Relaxed crystal structures

Lu3Y (P63/mmc), relaxed in r2SCAN:
{"group": "P6_3/mmc", "cell": {"a": 7.041, "c": 5.666}, "sites": [["Lu", "6h", 0.8353, 0.6706, 0.25], ["Y", "2c", "1/3", "2/3", 0.25]]}

Mn3Cu (Cmcm), relaxed in r2SCAN:
{"group": "Cmcm", "cell": {"a": 5.55, "b": 9.151, "c": 4.355}, "sites": [["Mn", "4c", 0, 0.1594, 0.25], ["Mn", "8g", 0.2471, 0.4024, 0.25], ["Cu", "4c", 0, 0.6585, 0.25]]}
